Relaxed structures from a DFT study of cleavage through a sheet of interstitial H in the (111) plane of Al (Fm-3m); 3.63 H per nm² or 1 per 4 primitive cells of the plane, neutral cell, cut between atomic planes 2.30 Å apart

They can include metastable forms, forms that only their symmetry keeps from distorting, and reference structures, such as a clean host or a free molecule. Many lattices were held, and may come from another functional. Learned potentials proposed many of the starting structures, and made any amorphous part.

A slab (28 Al and 1 H atoms), relaxed in r2SCAN with the first 4 atoms held:
29
Lattice="5.6401 0 0 2.82 4.8844 0 0 0 26.3" pbc="T T F"
Al 1.41 0.814 13.158
Al 4.23 0.814 13.158
Al 2.82 3.256 13.158
Al 5.64 3.256 13.158
Al 1.41 0.814 6.204
Al 4.23 0.814 6.194
Al 2.82 3.256 6.194
Al 5.64 3.256 6.194
Al 2.823 1.629 8.53
Al 5.637 1.629 8.53
Al 4.23 4.067 8.53
Al 7.05 4.07 8.519
Al 4.23 2.442 10.843
Al 7.05 2.445 10.835
Al 5.643 4.883 10.835
Al 8.457 4.883 10.835
Al 2.82 1.628 15.469
Al 5.641 1.628 15.469
Al 4.231 4.071 15.469
Al 7.051 4.07 15.513
Al 4.231 2.443 17.749
Al 0.02 0.012 17.794
Al 2.801 0.012 17.794
Al 1.411 2.42 17.794
Al 4.232 0.824 20.058
Al 2.83 3.252 20.058
Al 5.633 3.252 20.058
Al 1.411 0.815 20.498
H 1.416 0.818 22.108

A slab (28 Al and 1 H atoms), relaxed in r2SCAN with the first 4 atoms held:
29
Lattice="5.6401 0 0 2.82 4.8844 0 0 0 26.3" pbc="T T F"
Al 1.41 0.814 13.158
Al 4.23 0.814 13.158
Al 2.82 3.256 13.158
Al 5.64 3.256 13.158
Al 1.407 0.812 6.2
Al 4.23 0.814 6.202
Al 2.82 3.256 6.202
Al 5.641 3.257 6.212
Al 2.823 1.63 8.53
Al 5.643 1.628 8.531
Al 4.231 4.073 8.531
Al 7.052 4.071 8.533
Al 2.818 0.001 10.835
Al 1.41 2.44 10.835
Al 4.229 2.441 10.834
Al 8.458 4.883 10.838
Al 2.817 1.626 15.486
Al 5.638 1.637 15.465
Al 4.237 4.064 15.465
Al 7.039 4.064 15.466
Al 0.002 0.001 17.736
Al 2.823 0.006 17.8
Al 1.417 2.442 17.8
Al 4.231 2.442 17.802
Al 1.37 0.791 20.089
Al 4.267 0.793 20.092
Al 2.821 3.299 20.092
Al 5.644 3.258 20.096
H 2.834 1.636 20.997

A periodic cell of the crystal with a sheet of the guest (Al28H), relaxed in r2SCAN with its height free:
{"group": "R3m", "cell": {"a": 5.64, "c": 48.435}, "sites": [["Al", "3a", 0, 0, 0.0972], ["Al", "3a", 0, 0, 0.24], ["Al", "3a", 0, 0, 0.3828], ["Al", "3a", 0, 0, 0.5257], ["Al", "3a", 0, 0, 0.6686], ["Al", "3a", 0, 0, 0.8115], ["Al", "3a", 0, 0, 0.9544], ["Al", "9b", 0, 0.5, 0.6686], ["Al", "9b", 0.0003, 0.5002, 0.9544], ["Al", "9b", 0.0008, 0.5004, 0.2404], ["Al", "9b", 0.004, 0.502, 0.5263], ["Al", "9b", 0.1668, 0.3337, 0.7161], ["Al", "9b", 0.1671, 0.3341, 0.4302], ["Al", "9b", 0.1687, 0.3375, 0.1443], ["H", "3a", 0, 0, 0.1681]]}

A periodic cell of the crystal with a sheet of the guest (28 Al and 1 H atoms), relaxed in r2SCAN with its height free:
29
Lattice="5.6401 0 0 2.82 4.8844 0 -2.82 -1.6281 16.1717" pbc="T T T"
H 4.253 2.46 0.511
Al 1.425 0.819 1.145
Al 4.246 0.762 1.195
Al 2.781 3.294 1.198
Al 5.719 3.299 1.205
Al 2.836 1.635 3.457
Al 5.659 1.634 3.459
Al 4.248 4.083 3.459
Al 7.07 4.078 3.513
Al 0.02 0.007 5.78
Al 2.83 0.008 5.777
Al 1.424 2.441 5.777
Al 4.245 2.447 5.755
Al 1.424 0.818 8.083
Al 4.242 0.822 8.067
Al 2.836 3.259 8.067
Al 5.653 3.259 8.066
Al -1.398 -0.812 10.356
Al 1.422 -0.813 10.375
Al 0.007 1.633 10.375
Al 2.833 1.633 10.378
Al -0.003 -0.006 12.659
Al 2.845 -0.005 12.658
Al 4.243 2.446 12.696
Al 1.421 2.46 12.659
Al 1.419 0.813 14.854
Al 4.24 0.818 15.015
Al 2.83 3.257 15.016
Al 5.654 3.26 15.015
